Relaxed point defects in Sb2SiTe4 (R-3m)

Each is one defect in a periodic cell, named by the atoms that it adds and removes. Nearby atoms may have rearranged, and its site needn't be the most stable one. Unless it was free, the lattice is the bulk crystal's, which may come from another functional.

One interstitial O atom (OSb14Si7Te28, charge -2), loosely relaxed in r2SCAN+rVV10:
50
Lattice="-10.5496 3.6545 0 -2.1099 10.9635 0 0 -4.8727 -13.7572" pbc="T T T"
Si -5.787 -1.518 -13.53
Si -2.723 -1.529 -13.529
Si -6.353 6.732 -13.484
O -4.254 -2.427 -13.034
Te -2.102 3.664 -12.161
Te -8.429 -0.025 -12.098
Te -4.259 0.318 -12.092
Te -10.581 3.592 -12.099
Te -6.341 3.666 -12.14
Te -3.995 7.152 -12.052
Te -8.658 7.122 -11.981
Sb -10.493 1.196 -10.08
Sb -8.592 4.766 -10.089
Sb -10.634 8.572 -10.061
Sb -2.087 1.231 -10.02
Sb -6.415 1.281 -10.035
Sb -4.284 4.819 -10.049
Sb -6.384 8.522 -9.983
Te -2.108 -1.218 -8.323
Te -4.2 2.433 -8.266
Te -10.515 6.068 -8.263
Te -6.32 6.114 -8.321
Te -2.117 6.069 -8.274
Te -8.415 9.723 -8.293
Te -8.437 2.378 -8.18
Te -6.367 3.673 -5.553
Te -4.217 0.001 -5.537
Te -10.49 3.631 -5.484
Te -2.083 3.682 -5.513
Te -4.232 7.428 -5.5
Te -10.599 10.881 -5.477
Te -8.452 7.284 -5.38
Sb -6.337 1.194 -3.887
Sb -4.197 4.933 -3.878
Sb -2.023 1.211 -3.819
Sb -6.275 8.527 -3.66
Sb -8.45 4.87 -3.637
Sb -10.49 8.55 -3.562
Sb -2.078 8.522 -3.529
Te -4.194 2.505 -2.09
Te -6.293 6.167 -1.661
Te -4.151 9.817 -1.672
Te -8.383 2.357 -1.615
Te -10.471 6.051 -1.639
Te -2.147 6.112 -1.644
Te -8.46 9.746 -1.628
Si -8.412 7.289 -0.083
Si -10.646 10.904 -0.072
Si -4.297 7.465 -0.043
Si -12.528 14.556 -0.042

One interstitial O atom (OSb14Si7Te28), loosely relaxed in r2SCAN+rVV10:
50
Lattice="-10.5496 3.6545 0 -2.1099 10.9635 0 0 -4.8727 -13.7572" pbc="T T T"
Te -4.303 0.051 -12.385
Te -4.246 7.137 -12.355
Si -2.101 -1.245 -12.322
Te -10.418 3.759 -12.328
Te -8.441 0.02 -12.203
Te -6.331 3.644 -12.205
Te -2.113 3.648 -12.23
Te -8.424 7.321 -12.21
O -2.084 -1.259 -10.67
Sb -10.607 8.561 -10.251
Sb -6.438 1.233 -10.106
Sb -8.41 4.928 -10.118
Sb -4.231 4.769 -9.989
Sb -10.721 1.276 -9.837
Sb -6.291 8.596 -9.821
Sb -2.11 1.106 -9.718
Te -8.389 2.445 -8.334
Te -2.067 6.026 -8.327
Te -10.486 6.148 -8.337
Te -6.343 6.081 -8.258
Te -8.509 9.766 -8.341
Te -4.23 2.454 -8.196
Te -2.068 -1.244 -7.812
Te -10.515 3.708 -5.553
Te -4.282 0.023 -5.511
Te -6.341 3.641 -5.455
Te -2.1 3.651 -5.498
Te -4.248 7.243 -5.494
Te -8.462 7.341 -5.478
Te -10.581 10.954 -5.485
Sb -2.072 1.21 -3.836
Sb -4.193 4.815 -3.755
Sb -6.32 8.517 -3.757
Sb -6.275 1.274 -3.668
Sb -8.469 4.907 -3.664
Sb -10.52 8.54 -3.693
Sb -2.063 8.487 -3.744
Te -4.213 2.404 -1.697
Te -8.429 2.466 -1.733
Te -10.521 6.096 -1.71
Te -6.313 6.1 -1.726
Te -2.11 6.172 -1.724
Te -8.461 9.727 -1.711
Te -4.231 9.764 -1.72
Si -6.323 3.632 -0.151
Si -4.186 7.356 -0.206
Si -6.363 10.939 -0.17
Si -0.01 -0.024 -0.118
Si -8.442 7.283 -0.14
Si -10.552 11.038 -0.119

One interstitial O atom (OSb14Si7Te28, charge -1, atomic moments summing to 0.6 μB), loosely relaxed in r2SCAN+rVV10:
50
Lattice="-10.5496 3.6545 0 -2.1099 10.9635 0 0 -4.8727 -13.7572" pbc="T T T"
Si -2.172 -1.252 -12.633
Te -10.335 3.792 -12.311
Te -8.456 0.025 -12.207
Te -4.432 0.142 -12.224
Te -6.317 3.634 -12.218
Te -2.085 3.607 -12.204
Te -4.202 7.021 -12.22
Te -8.398 7.338 -12.215
O -2.068 -1.216 -10.941
Sb -10.636 8.543 -10.202
Sb -0.264 -2.323 -10.053
Sb -6.502 1.234 -10.056
Sb -8.462 4.914 -10.076
Sb -4.239 4.78 -10.003
Sb -2.189 1.054 -9.901
Sb -6.322 8.596 -9.922
Te -10.532 6.125 -8.361
Te -2.074 6.072 -8.375
Te -8.483 2.471 -8.312
Te -6.31 6.101 -8.282
Te -8.487 9.743 -8.336
Te -4.225 2.388 -8.236
Te -2.107 -1.251 -7.968
Te -4.253 0.024 -5.496
Te -2.082 3.647 -5.46
Te -10.529 3.687 -5.53
Te -6.306 3.658 -5.45
Te -8.445 7.333 -5.475
Te -4.192 7.256 -5.474
Te -10.533 10.96 -5.451
Sb -2.058 1.215 -3.752
Sb -6.308 8.517 -3.777
Sb -6.246 1.293 -3.654
Sb -4.172 4.831 -3.708
Sb -8.478 4.894 -3.673
Sb -2.038 8.47 -3.7
Sb -10.516 8.531 -3.639
Te -8.4 2.472 -1.709
Te -10.512 6.088 -1.695
Te -6.298 6.098 -1.708
Te -2.074 6.15 -1.698
Te -4.205 9.743 -1.691
Te -8.408 9.751 -1.698
Te -4.161 2.441 -1.642
Si -6.355 3.686 -0.071
Si -8.415 7.332 -0.089
Si -4.267 7.328 -0.12
Si -6.331 10.945 -0.103
Si -2.148 10.886 -0.071
Si -10.49 11.023 -0.08
